Relaxed structures from a DFT study of B at the Σ9 (221)[1-10] symmetric tilt grain boundary in fcc Cu

They can include metastable forms and reference structures, such as a clean host or a free molecule. Learned potentials proposed many of the starting structures, and made any amorphous part.

A periodic cell (BCu160), relaxed in r2SCAN with the first 24 atoms held:
161
Lattice="5.0567 7.5851 0 -5.0567 7.5851 0 0 0 24.3459" pbc="T T T"
Cu 0 0.867 0.545
Cu -2.528 8.452 0.545
Cu 0 8.452 0.545
Cu 2.528 8.452 0.545
Cu -1.264 2.915 1.049
Cu 1.264 2.915 1.049
Cu -1.264 10.5 1.049
Cu 1.264 10.5 1.049
Cu -2.529 5.087 1.557
Cu 0 5.087 1.557
Cu 2.529 5.087 1.557
Cu 0 12.672 1.557
Cu -3.793 8.88 22.789
Cu -1.264 8.88 22.789
Cu 1.264 8.88 22.789
Cu 3.793 8.88 22.789
Cu -2.529 6.708 23.297
Cu 0 6.707 23.297
Cu 2.529 6.708 23.297
Cu 0 14.293 23.297
Cu -1.264 4.66 23.801
Cu 1.264 4.66 23.801
Cu -1.264 12.245 23.801
Cu 1.264 12.245 23.801
Cu -3.79 7.149 2.216
Cu -1.263 7.148 2.213
Cu 1.266 7.148 2.211
Cu 3.795 7.149 2.213
Cu 0.007 1.69 2.853
Cu -2.525 9.274 2.854
Cu 0.004 9.275 2.854
Cu 2.535 9.276 2.854
Cu -1.258 3.83 3.382
Cu 1.27 3.831 3.377
Cu -1.258 11.413 3.381
Cu 1.27 11.413 3.384
Cu -2.524 5.923 3.988
Cu 0.005 5.924 3.982
Cu 2.535 5.922 3.982
Cu 0.006 13.507 3.988
Cu -3.785 8.025 4.617
Cu -1.261 8.024 4.609
Cu 1.273 8.026 4.605
Cu 3.806 8.024 4.607
Cu 0.014 2.574 5.179
Cu -2.522 10.16 5.181
Cu 0.007 10.156 5.185
Cu 2.541 10.157 5.185
Cu -1.257 4.677 5.772
Cu 1.273 4.677 5.764
Cu -1.252 12.26 5.773
Cu 1.274 12.26 5.78
Cu -2.519 6.777 6.391
Cu 0.005 6.782 6.369
Cu 2.549 6.782 6.368
Cu 0.015 14.361 6.39
Cu -3.778 8.899 6.976
Cu -1.267 8.904 6.96
Cu 1.278 8.896 6.958
Cu 3.824 8.902 6.957
Cu 0.015 3.432 7.561
Cu -2.519 11.02 7.567
Cu 0.014 11.001 7.567
Cu 2.542 11 7.566
Cu 1.279 5.553 8.118
Cu -1.251 5.527 8.16
Cu -1.248 13.11 8.164
Cu 1.279 13.106 8.173
Cu -0.019 7.675 8.72
Cu 2.585 7.674 8.716
Cu 0.033 0.049 8.768
Cu -2.521 7.633 8.772
Cu -1.23 2.163 9.335
Cu 1.283 2.157 9.337
Cu 1.283 9.711 9.346
Cu -1.264 9.756 9.336
Cu -2.505 4.277 9.942
Cu 0.017 11.864 9.947
Cu 0.031 4.323 9.955
Cu 2.531 4.34 9.981
Cu 1.292 6.562 10.406
Cu -1.256 6.38 10.544
Cu 3.844 6.391 10.537
Cu -3.764 6.338 10.578
Cu 0.042 0.897 11.182
Cu -2.512 8.484 11.178
Cu 0 8.506 11.235
Cu 2.583 8.502 11.246
Cu -1.237 2.968 11.626
B 1.215 5.006 11.585
Cu -1.239 10.551 11.631
Cu 1.292 10.559 11.618
Cu 1.291 2.957 11.658
Cu 0.054 6.525 12.643
Cu 2.518 6.5 12.628
Cu -2.493 6.631 12.688
Cu 0.009 14.208 12.685
Cu -1.255 4.586 13.32
Cu -1.207 12.164 13.329
Cu 1.296 12.205 13.279
Cu 1.298 4.502 13.488
Cu 0.011 2.375 13.748
Cu -2.484 9.957 13.749
Cu 0.036 9.993 13.71
Cu 2.55 9.999 13.709
Cu -1.212 7.92 14.346
Cu 1.291 7.929 14.334
Cu 3.787 7.919 14.334
Cu -3.77 7.929 14.38
Cu -2.504 5.857 15.056
Cu 0.02 5.857 15.083
Cu 2.559 5.858 15.081
Cu 0.024 13.443 15.056
Cu -1.239 3.694 15.591
Cu -1.251 11.277 15.595
Cu 1.284 11.289 15.571
Cu 1.285 3.665 15.687
Cu 0.022 9.188 16.14
Cu 2.546 9.189 16.138
Cu 0.011 1.585 16.164
Cu -2.502 9.17 16.167
Cu -3.775 7.111 16.811
Cu -1.246 7.12 16.812
Cu 1.282 7.128 16.809
Cu 3.811 7.121 16.809
Cu -2.512 4.991 17.378
Cu 0.014 4.996 17.399
Cu 2.546 4.996 17.399
Cu 0.015 12.576 17.377
Cu 1.279 10.465 17.942
Cu -1.248 2.878 17.953
Cu 1.279 2.865 17.995
Cu -1.251 10.464 17.954
Cu 0.013 0.799 18.587
Cu -2.516 8.384 18.588
Cu 0.012 8.394 18.578
Cu 2.542 8.395 18.578
Cu -3.781 6.283 19.166
Cu -1.253 6.289 19.168
Cu 1.275 6.293 19.169
Cu 3.804 6.29 19.167
Cu -2.519 4.161 19.73
Cu 0.009 4.165 19.74
Cu 2.539 4.164 19.739
Cu 0.011 11.746 19.729
Cu -1.256 2.08 20.364
Cu 1.271 2.075 20.38
Cu -1.259 9.664 20.364
Cu 1.272 9.665 20.36
Cu -5.05 7.576 20.969
Cu -2.522 7.576 20.968
Cu 0.006 7.581 20.967
Cu 2.535 7.581 20.967
Cu -1.26 5.448 21.491
Cu 1.269 5.451 21.493
Cu -1.258 13.033 21.49
Cu 1.27 13.031 21.491
Cu 0.001 3.34 22.137
Cu -2.526 10.925 22.136
Cu 0.002 10.923 22.132
Cu 2.53 10.922 22.133

A slab (Cu159), relaxed in r2SCAN with the first 24 atoms held:
159
Lattice="5.0567 7.5851 0 -5.0567 7.5851 0 0 0 36.21" pbc="T T F"
Cu -3.795 8.882 16.549
Cu -1.267 8.882 16.549
Cu 1.262 8.882 16.549
Cu 3.79 8.882 16.549
Cu -2.531 6.707 17.066
Cu -0.002 6.707 17.066
Cu 2.526 6.707 17.066
Cu -0.003 14.293 17.066
Cu -1.267 4.665 17.564
Cu 1.262 4.665 17.564
Cu -1.267 12.25 17.564
Cu 1.262 12.25 17.564
Cu -0.003 0.872 18.65
Cu -2.531 8.457 18.65
Cu -0.002 8.458 18.65
Cu 2.526 8.457 18.65
Cu -1.267 2.915 19.148
Cu 1.262 2.915 19.148
Cu -1.267 10.5 19.148
Cu 1.262 10.5 19.148
Cu -2.531 5.089 19.665
Cu -0.002 5.089 19.665
Cu 2.526 5.089 19.665
Cu -0.002 12.674 19.665
Cu -2.526 6.702 6.48
Cu 0.002 6.703 6.48
Cu 2.531 6.702 6.48
Cu 0.002 14.287 6.48
Cu -1.262 4.631 6.992
Cu 1.267 4.631 6.991
Cu -1.262 12.216 6.991
Cu 1.266 12.216 6.992
Cu 0.003 2.545 7.545
Cu -2.526 10.13 7.544
Cu 0.002 10.13 7.544
Cu 2.531 10.13 7.545
Cu -3.79 8.056 8.107
Cu -1.262 8.056 8.107
Cu 1.267 8.056 8.107
Cu 3.795 8.056 8.107
Cu -2.526 5.919 8.774
Cu 0.003 5.919 8.774
Cu 2.531 5.919 8.774
Cu 0.003 13.504 8.774
Cu -1.262 3.785 9.338
Cu 1.267 3.785 9.338
Cu -1.262 11.37 9.338
Cu 1.267 11.37 9.338
Cu 0.003 1.677 9.927
Cu -2.526 9.262 9.927
Cu 0.003 9.262 9.927
Cu 2.531 9.262 9.927
Cu -3.791 7.175 10.536
Cu -1.262 7.175 10.537
Cu 1.266 7.175 10.536
Cu 3.794 7.175 10.536
Cu -2.527 5.056 11.121
Cu 0.001 5.056 11.121
Cu 2.529 5.056 11.121
Cu 0.001 12.641 11.121
Cu -1.263 2.941 11.711
Cu 1.265 2.941 11.711
Cu -1.263 10.526 11.711
Cu 1.265 10.526 11.711
Cu 0 0.849 12.33
Cu -2.528 8.434 12.33
Cu 0.001 8.434 12.33
Cu 2.529 8.434 12.329
Cu -3.792 6.33 12.911
Cu -1.264 6.331 12.912
Cu 1.265 6.33 12.911
Cu 3.793 6.33 12.911
Cu -2.528 4.203 13.486
Cu 0 4.203 13.487
Cu 2.528 4.204 13.486
Cu 0 11.789 13.486
Cu -1.264 2.109 14.117
Cu 1.264 2.109 14.117
Cu -1.264 9.694 14.117
Cu 1.264 9.694 14.117
Cu -0.001 0.018 14.721
Cu -2.529 7.603 14.722
Cu -0.001 7.603 14.721
Cu 2.527 7.603 14.721
Cu -1.265 5.471 15.247
Cu 1.263 5.471 15.246
Cu -1.265 13.056 15.246
Cu 1.263 13.056 15.246
Cu -0.001 3.353 15.89
Cu -2.529 10.938 15.889
Cu -0.001 10.938 15.889
Cu 2.527 10.938 15.89
Cu -3.793 7.145 20.326
Cu -1.265 7.146 20.329
Cu 1.264 7.146 20.327
Cu 3.792 7.145 20.323
Cu 0 1.678 20.966
Cu -2.529 9.262 20.968
Cu -0.001 9.262 20.968
Cu 2.527 9.263 20.966
Cu -1.264 3.809 21.491
Cu 1.264 3.809 21.493
Cu -1.264 11.393 21.494
Cu 1.264 11.394 21.494
Cu -2.529 5.9 22.098
Cu 0.001 5.901 22.098
Cu 2.531 5.898 22.095
Cu -0.001 13.483 22.095
Cu -3.792 7.995 22.729
Cu -1.264 7.996 22.734
Cu 1.265 7.995 22.73
Cu 3.793 7.994 22.722
Cu 0.002 2.537 23.299
Cu -2.526 10.12 23.305
Cu 0.001 10.12 23.306
Cu 2.53 10.122 23.299
Cu -1.263 4.64 23.883
Cu 1.267 4.639 23.886
Cu -1.263 12.22 23.889
Cu 1.264 12.224 23.886
Cu -2.526 6.734 24.504
Cu 0.002 6.735 24.505
Cu 2.532 6.729 24.498
Cu 0 14.314 24.497
Cu -3.79 8.848 25.093
Cu 1.267 8.848 25.093
Cu 3.795 8.845 25.082
Cu -1.261 8.854 25.11
Cu 0.005 3.379 25.674
Cu -2.521 10.959 25.686
Cu -0.001 10.959 25.686
Cu 2.53 10.964 25.674
Cu -1.26 5.468 26.284
Cu 1.268 5.469 26.282
Cu -1.26 13.047 26.286
Cu 1.269 13.054 26.281
Cu -5.051 7.576 26.863
Cu -2.52 7.58 26.873
Cu -0.001 7.58 26.873
Cu 2.531 7.576 26.863
Cu -1.26 2.118 27.425
Cu 1.282 2.124 27.44
Cu 1.255 9.709 27.44
Cu -1.26 9.743 27.533
Cu 2.538 4.243 28.102
Cu -2.523 4.264 28.093
Cu 0.003 4.264 28.093
Cu -0.002 11.828 28.101
Cu 3.796 6.333 28.644
Cu -3.796 6.319 28.666
Cu -1.26 6.337 28.671
Cu 1.276 6.319 28.666
Cu 0.001 0.822 29.212
Cu -2.535 8.415 29.191
Cu 0.014 8.415 29.191
Cu 2.535 8.407 29.212
Cu -1.26 2.901 29.724
Cu 1.221 2.898 29.699
Cu 1.316 10.484 29.7

A slab (BCu159), relaxed in r2SCAN with the first 24 atoms held:
160
Lattice="5.0567 7.5851 0 -5.0567 7.5851 0 0 0 36.21" pbc="T T F"
Cu -3.795 8.882 16.549
Cu -1.267 8.882 16.549
Cu 1.262 8.882 16.549
Cu 3.79 8.882 16.549
Cu -2.531 6.708 17.066
Cu -0.002 6.707 17.066
Cu 2.526 6.708 17.066
Cu -0.002 14.293 17.066
Cu -1.267 4.665 17.564
Cu 1.262 4.665 17.564
Cu -1.267 12.25 17.564
Cu 1.262 12.25 17.564
Cu -0.002 0.872 18.65
Cu -2.531 8.457 18.65
Cu -0.002 8.457 18.65
Cu 2.526 8.457 18.65
Cu -1.267 2.915 19.148
Cu 1.262 2.915 19.148
Cu -1.267 10.5 19.148
Cu 1.262 10.5 19.148
Cu -2.531 5.089 19.665
Cu -0.002 5.089 19.665
Cu 2.526 5.089 19.665
Cu -0.002 12.674 19.665
Cu -2.525 6.701 6.481
Cu 0.003 6.702 6.48
Cu 2.532 6.701 6.48
Cu 0.003 14.286 6.481
Cu -1.261 4.63 6.991
Cu 1.268 4.63 6.99
Cu -1.261 12.215 6.991
Cu 1.267 12.215 6.991
Cu 0.003 2.544 7.544
Cu -2.525 10.129 7.544
Cu 0.003 10.129 7.544
Cu 2.532 10.129 7.545
Cu -3.789 8.056 8.107
Cu -1.261 8.056 8.107
Cu 1.268 8.056 8.107
Cu 3.796 8.055 8.108
Cu -2.525 5.918 8.774
Cu 0.003 5.918 8.774
Cu 2.532 5.918 8.774
Cu 0.003 13.503 8.775
Cu -1.261 3.784 9.338
Cu 1.267 3.784 9.337
Cu -1.261 11.369 9.338
Cu 1.267 11.369 9.338
Cu 0.003 1.676 9.927
Cu -2.525 9.261 9.927
Cu 0.003 9.261 9.927
Cu 2.531 9.261 9.927
Cu -3.79 7.175 10.537
Cu -1.262 7.175 10.536
Cu 1.266 7.175 10.537
Cu 3.795 7.175 10.537
Cu -2.527 5.055 11.121
Cu 0.001 5.055 11.12
Cu 2.53 5.055 11.121
Cu 0.001 12.64 11.121
Cu -1.263 2.941 11.71
Cu 1.265 2.941 11.71
Cu -1.264 10.526 11.711
Cu 1.265 10.526 11.711
Cu 0.001 0.848 12.33
Cu -2.528 8.433 12.33
Cu 0 8.433 12.33
Cu 2.529 8.433 12.33
Cu -3.792 6.33 12.911
Cu -1.263 6.33 12.911
Cu 1.265 6.33 12.91
Cu 3.794 6.33 12.912
Cu -2.528 4.203 13.486
Cu 0 4.203 13.485
Cu 2.529 4.203 13.487
Cu 0 11.789 13.487
Cu -1.264 2.109 14.116
Cu 1.264 2.109 14.116
Cu -1.264 9.694 14.118
Cu 1.264 9.694 14.117
Cu 0 0.018 14.722
Cu -2.529 7.602 14.72
Cu 0 7.603 14.722
Cu 2.527 7.603 14.721
Cu -1.265 5.471 15.246
Cu 1.263 5.471 15.246
Cu -1.265 13.056 15.247
Cu 1.263 13.056 15.246
Cu -0.001 3.353 15.889
Cu -2.53 10.938 15.89
Cu -0.001 10.938 15.89
Cu 2.528 10.938 15.89
Cu -3.795 7.144 20.325
Cu -1.265 7.14 20.312
Cu 1.264 7.144 20.322
Cu 3.791 7.146 20.33
Cu -0.002 1.676 20.971
Cu -2.53 9.26 20.966
Cu 0.001 9.262 20.964
Cu 2.529 9.261 20.97
Cu -1.265 3.808 21.49
Cu 1.262 3.811 21.493
Cu -1.266 11.397 21.489
Cu 1.263 11.398 21.491
Cu -2.528 5.9 22.096
Cu 0.002 5.899 22.095
Cu 2.527 5.903 22.102
Cu -0.001 13.49 22.1
Cu -3.791 7.993 22.734
Cu -1.26 7.983 22.707
Cu 1.266 7.993 22.729
Cu 3.792 7.997 22.742
Cu 0 2.539 23.306
Cu -2.529 10.125 23.292
Cu 0.004 10.127 23.291
Cu 2.53 10.127 23.304
Cu -1.261 4.643 23.882
Cu 1.264 4.643 23.89
Cu -1.264 12.233 23.884
Cu 1.268 12.236 23.884
Cu -2.527 6.728 24.509
Cu 0.008 6.72 24.511
Cu 2.527 6.728 24.522
Cu -0.003 14.319 24.518
Cu -1.262 8.832 25.034
Cu 1.266 8.848 25.086
Cu -3.792 8.852 25.097
Cu 3.789 8.855 25.106
Cu 0.016 10.986 25.649
Cu -0.004 3.39 25.681
Cu -2.531 10.972 25.658
Cu 2.535 10.985 25.676
Cu 1.288 5.437 26.332
Cu -1.263 5.469 26.3
Cu -1.267 13.043 26.315
Cu 1.26 13.063 26.313
Cu -0.001 0.005 26.885
Cu -2.523 7.595 26.876
Cu 0.017 7.561 26.865
Cu 2.531 7.579 26.886
Cu -1.242 9.697 27.306
Cu 1.244 2.153 27.439
Cu 1.287 9.725 27.417
Cu -1.271 2.146 27.451
Cu -2.547 4.287 28.139
Cu -0.005 4.276 28.131
Cu -0.016 11.849 28.15
Cu 2.622 4.14 28.255
Cu 1.288 6.313 28.678
Cu -3.769 6.406 28.677
Cu -1.265 6.369 28.674
Cu 3.8 6.363 28.669
Cu 0.009 0.869 29.228
Cu 0.002 8.434 29.198
Cu 2.518 8.431 29.228
Cu -2.431 8.64 29.205
B -0.96 10.295 29.224
Cu -1.329 2.919 29.75
Cu 1.173 2.942 29.785
Cu 1.144 10.486 29.752

A slab (BCu160), relaxed in r2SCAN with the first 24 atoms held:
161
Lattice="5.0567 7.5851 0 -5.0567 7.5851 0 0 0 36.21" pbc="T T F"
Cu -3.795 8.882 16.549
Cu -1.267 8.882 16.549
Cu 1.262 8.882 16.549
Cu 3.79 8.882 16.549
Cu -2.531 6.708 17.066
Cu -0.002 6.707 17.066
Cu 2.526 6.708 17.066
Cu -0.002 14.293 17.066
Cu -1.267 4.665 17.564
Cu 1.262 4.665 17.564
Cu -1.267 12.25 17.564
Cu 1.262 12.25 17.564
Cu -0.002 0.872 18.65
Cu -2.531 8.457 18.65
Cu -0.002 8.457 18.65
Cu 2.526 8.457 18.65
Cu -1.267 2.915 19.148
Cu 1.262 2.915 19.148
Cu -1.267 10.5 19.148
Cu 1.262 10.5 19.148
Cu -2.531 5.089 19.665
Cu -0.002 5.089 19.665
Cu 2.526 5.089 19.665
Cu -0.002 12.674 19.665
Cu -2.527 6.701 6.457
Cu 0.004 6.734 6.471
Cu 2.53 6.688 6.458
Cu 0.003 14.274 6.456
Cu 0.017 1.709 6.564
Cu -1.248 4.647 6.96
Cu 1.244 4.629 6.963
Cu -1.277 12.185 6.988
Cu 1.282 12.187 6.989
Cu -2.696 10.104 7.544
Cu 0.007 10.123 7.537
Cu 2.723 10.111 7.546
B -0.019 3.19 7.834
Cu -3.778 7.958 8.139
Cu 3.786 7.958 8.133
Cu -1.272 8.075 8.096
Cu 1.284 8.077 8.092
Cu -2.523 5.901 8.77
Cu 2.526 5.897 8.768
Cu 0.003 5.963 8.776
Cu 0.002 13.442 8.776
Cu -1.28 11.337 9.32
Cu 1.282 11.338 9.321
Cu -1.259 3.832 9.383
Cu 1.257 3.826 9.373
Cu -0.001 1.73 9.819
Cu 0.003 9.249 9.918
Cu -2.534 9.252 9.931
Cu 2.536 9.252 9.93
Cu -3.806 7.18 10.526
Cu -1.272 7.174 10.537
Cu 1.272 7.174 10.537
Cu 3.806 7.178 10.524
Cu -2.542 5.062 11.133
Cu 2.538 5.059 11.128
Cu -0.002 12.624 11.117
Cu 0 5.082 11.156
Cu -1.265 2.944 11.716
Cu 1.262 2.944 11.713
Cu -1.266 10.519 11.703
Cu 1.265 10.52 11.703
Cu -0.001 0.861 12.297
Cu -2.533 8.433 12.33
Cu 0 8.432 12.325
Cu 2.532 8.433 12.329
Cu -3.8 6.336 12.908
Cu -1.27 6.338 12.921
Cu 1.271 6.337 12.921
Cu 3.799 6.335 12.906
Cu -2.532 4.205 13.488
Cu -0.001 4.207 13.493
Cu 2.53 4.204 13.487
Cu -0.001 11.787 13.48
Cu -1.263 2.109 14.114
Cu 1.261 2.108 14.114
Cu -1.266 9.694 14.114
Cu 1.264 9.694 14.114
Cu -0.002 0.021 14.713
Cu -2.534 7.605 14.724
Cu -0.002 7.606 14.724
Cu 2.53 7.604 14.722
Cu -1.268 5.471 15.25
Cu 1.265 5.471 15.249
Cu -1.264 13.057 15.245
Cu 1.26 13.057 15.245
Cu -0.001 3.352 15.892
Cu -2.53 10.936 15.89
Cu -0.002 10.938 15.888
Cu 2.527 10.937 15.89
Cu -3.794 7.145 20.325
Cu -1.265 7.145 20.324
Cu 1.263 7.145 20.324
Cu 3.792 7.145 20.325
Cu -0.001 1.679 20.967
Cu -2.53 9.263 20.967
Cu -0.002 9.263 20.967
Cu 2.527 9.263 20.967
Cu -1.265 3.81 21.492
Cu 1.263 3.809 21.493
Cu -1.265 11.395 21.493
Cu 1.263 11.395 21.492
Cu -2.528 5.901 22.097
Cu 0 5.901 22.096
Cu 2.528 5.901 22.097
Cu 0 13.486 22.097
Cu -3.793 7.996 22.728
Cu -1.264 7.995 22.727
Cu 1.264 7.995 22.727
Cu 3.792 7.995 22.727
Cu 0 2.537 23.303
Cu -2.528 10.122 23.302
Cu 0.001 10.122 23.302
Cu 2.529 10.122 23.302
Cu -1.264 4.64 23.884
Cu 1.264 4.64 23.884
Cu -1.264 12.225 23.883
Cu 1.264 12.225 23.883
Cu -2.529 6.733 24.503
Cu 0 6.733 24.503
Cu 2.529 6.733 24.503
Cu 0 14.318 24.503
Cu -3.792 8.847 25.093
Cu -1.264 8.847 25.093
Cu 1.265 8.847 25.093
Cu 3.793 8.847 25.093
Cu 0.002 3.382 25.677
Cu -2.527 10.967 25.677
Cu 0.002 10.967 25.676
Cu 2.53 10.967 25.677
Cu -1.262 5.468 26.286
Cu 1.267 5.468 26.286
Cu -1.262 13.053 26.286
Cu 1.266 13.053 26.286
Cu -2.527 7.576 26.875
Cu 0.002 7.576 26.875
Cu 2.53 7.576 26.876
Cu 0.002 15.162 26.875
Cu -1.262 2.125 27.439
Cu 1.267 2.125 27.439
Cu -1.262 9.71 27.439
Cu 1.267 9.71 27.438
Cu -2.526 4.263 28.106
Cu 0.002 4.263 28.106
Cu 2.531 4.263 28.106
Cu 0.002 11.847 28.105
Cu -3.79 6.336 28.669
Cu -1.262 6.336 28.668
Cu 1.267 6.336 28.669
Cu 3.795 6.336 28.669
Cu 0.002 0.837 29.222
Cu -2.526 8.422 29.222
Cu 0.002 8.422 29.221
Cu 2.531 8.422 29.222
Cu -1.262 2.908 29.732
Cu 1.266 2.908 29.733
Cu -1.262 10.493 29.732
Cu 1.267 10.493 29.732

A slab (BCu160), relaxed in r2SCAN with the first 24 atoms held:
161
Lattice="5.0567 7.5851 0 -5.0567 7.5851 0 0 0 36.21" pbc="T T F"
Cu -3.795 8.882 16.549
Cu -1.267 8.882 16.549
Cu 1.262 8.882 16.549
Cu 3.79 8.882 16.549
Cu -2.531 6.708 17.066
Cu -0.002 6.707 17.066
Cu 2.526 6.708 17.066
Cu -0.002 14.293 17.066
Cu -1.267 4.665 17.564
Cu 1.262 4.665 17.564
Cu -1.267 12.25 17.564
Cu 1.262 12.25 17.564
Cu -0.002 0.872 18.65
Cu -2.531 8.457 18.65
Cu -0.002 8.457 18.65
Cu 2.526 8.457 18.65
Cu -1.267 2.915 19.148
Cu 1.262 2.915 19.148
Cu -1.267 10.5 19.148
Cu 1.262 10.5 19.148
Cu -2.531 5.089 19.665
Cu -0.002 5.089 19.665
Cu 2.526 5.089 19.665
Cu -0.002 12.674 19.665
Cu -2.526 6.703 6.483
Cu 0.002 6.703 6.482
Cu 2.53 6.703 6.483
Cu 0.002 14.289 6.483
Cu -1.262 4.632 6.993
Cu 1.266 4.632 6.993
Cu -1.262 12.217 6.994
Cu 1.266 12.217 6.993
Cu 0.002 2.546 7.547
Cu -2.526 10.131 7.547
Cu 0.002 10.131 7.546
Cu 2.531 10.131 7.546
Cu -3.791 8.057 8.109
Cu -1.262 8.057 8.109
Cu 1.266 8.057 8.109
Cu 3.795 8.057 8.109
Cu -2.526 5.92 8.776
Cu 0.002 5.92 8.776
Cu 2.531 5.92 8.777
Cu 0.002 13.505 8.776
Cu -1.262 3.786 9.34
Cu 1.266 3.786 9.34
Cu -1.262 11.371 9.34
Cu 1.266 11.371 9.339
Cu 0.002 1.677 9.929
Cu -2.526 9.262 9.928
Cu 0.002 9.263 9.929
Cu 2.531 9.262 9.928
Cu -3.791 7.176 10.538
Cu -1.263 7.176 10.538
Cu 1.266 7.176 10.538
Cu 3.794 7.176 10.538
Cu -2.528 5.056 11.122
Cu 0.001 5.057 11.122
Cu 2.529 5.056 11.122
Cu 0 12.642 11.122
Cu -1.264 2.942 11.712
Cu 1.264 2.942 11.712
Cu -1.264 10.527 11.712
Cu 1.264 10.527 11.711
Cu 0 0.849 12.332
Cu -2.529 8.434 12.331
Cu 0 8.434 12.331
Cu 2.529 8.434 12.331
Cu -3.792 6.331 12.913
Cu -1.264 6.331 12.912
Cu 1.265 6.331 12.912
Cu 3.794 6.331 12.913
Cu -2.529 4.204 13.487
Cu 0 4.204 13.486
Cu 2.529 4.204 13.487
Cu 0 11.789 13.488
Cu -1.264 2.11 14.117
Cu 1.264 2.11 14.118
Cu -1.264 9.695 14.118
Cu 1.264 9.695 14.117
Cu -0.001 0.019 14.723
Cu -2.529 7.604 14.722
Cu -0.001 7.603 14.722
Cu 2.528 7.604 14.721
Cu -1.265 5.471 15.246
Cu 1.263 5.471 15.246
Cu -1.265 13.056 15.248
Cu 1.263 13.057 15.248
Cu -0.001 3.354 15.889
Cu -2.529 10.939 15.889
Cu -0.001 10.938 15.891
Cu 2.527 10.939 15.889
Cu -3.793 7.144 20.323
Cu -1.266 7.147 20.325
Cu 1.263 7.147 20.326
Cu 3.791 7.143 20.323
Cu -0.002 1.673 20.958
Cu -2.529 9.262 20.965
Cu -0.001 9.265 20.971
Cu 2.526 9.263 20.966
Cu -1.266 3.809 21.493
Cu 1.264 3.809 21.492
Cu -1.264 11.394 21.497
Cu 1.262 11.394 21.498
Cu -2.53 5.905 22.097
Cu -0.001 5.905 22.094
Cu 2.528 5.904 22.096
Cu 0 13.487 22.096
Cu -3.792 7.996 22.726
Cu -1.264 8.002 22.735
Cu 1.264 8.002 22.735
Cu 3.792 7.995 22.726
Cu 0.001 2.523 23.28
Cu -2.525 10.118 23.308
Cu 0 10.122 23.32
Cu 2.526 10.117 23.308
Cu -1.269 4.644 23.872
Cu 1.268 4.643 23.872
Cu -1.262 12.23 23.888
Cu 1.262 12.23 23.889
Cu -2.531 6.744 24.503
Cu 0 6.744 24.5
Cu 2.531 6.744 24.504
Cu 0 14.327 24.502
Cu -3.785 8.835 25.101
Cu -1.26 8.841 25.123
Cu 1.26 8.84 25.125
Cu 3.784 8.834 25.102
Cu -0.001 3.354 25.602
Cu -2.521 10.967 25.676
Cu 0.001 10.975 25.694
Cu 2.521 10.967 25.678
Cu -1.279 5.494 26.25
Cu 1.281 5.495 26.25
Cu -1.254 13.081 26.282
Cu 1.257 13.081 26.283
Cu 0.002 0.01 26.898
Cu 0 7.543 26.937
Cu -2.503 7.561 26.933
Cu 2.504 7.56 26.933
Cu -1.281 2.122 27.445
Cu 1.283 2.122 27.444
Cu -1.253 9.707 27.462
Cu 1.255 9.707 27.463
Cu 0.002 4.214 27.854
Cu -2.57 4.289 28.064
Cu 2.573 4.289 28.062
Cu 0.002 11.882 28.112
Cu -3.794 6.382 28.698
Cu 3.796 6.382 28.698
Cu -1.238 6.246 28.864
Cu 1.239 6.244 28.866
Cu 0.001 0.934 29.243
Cu -2.54 8.477 29.249
Cu 2.542 8.476 29.25
Cu 0.001 8.425 29.26
B -0.002 4.814 29.736
Cu -1.268 10.528 29.736
Cu 1.27 10.527 29.737
Cu -1.234 3.137 29.76
Cu 1.235 3.138 29.758
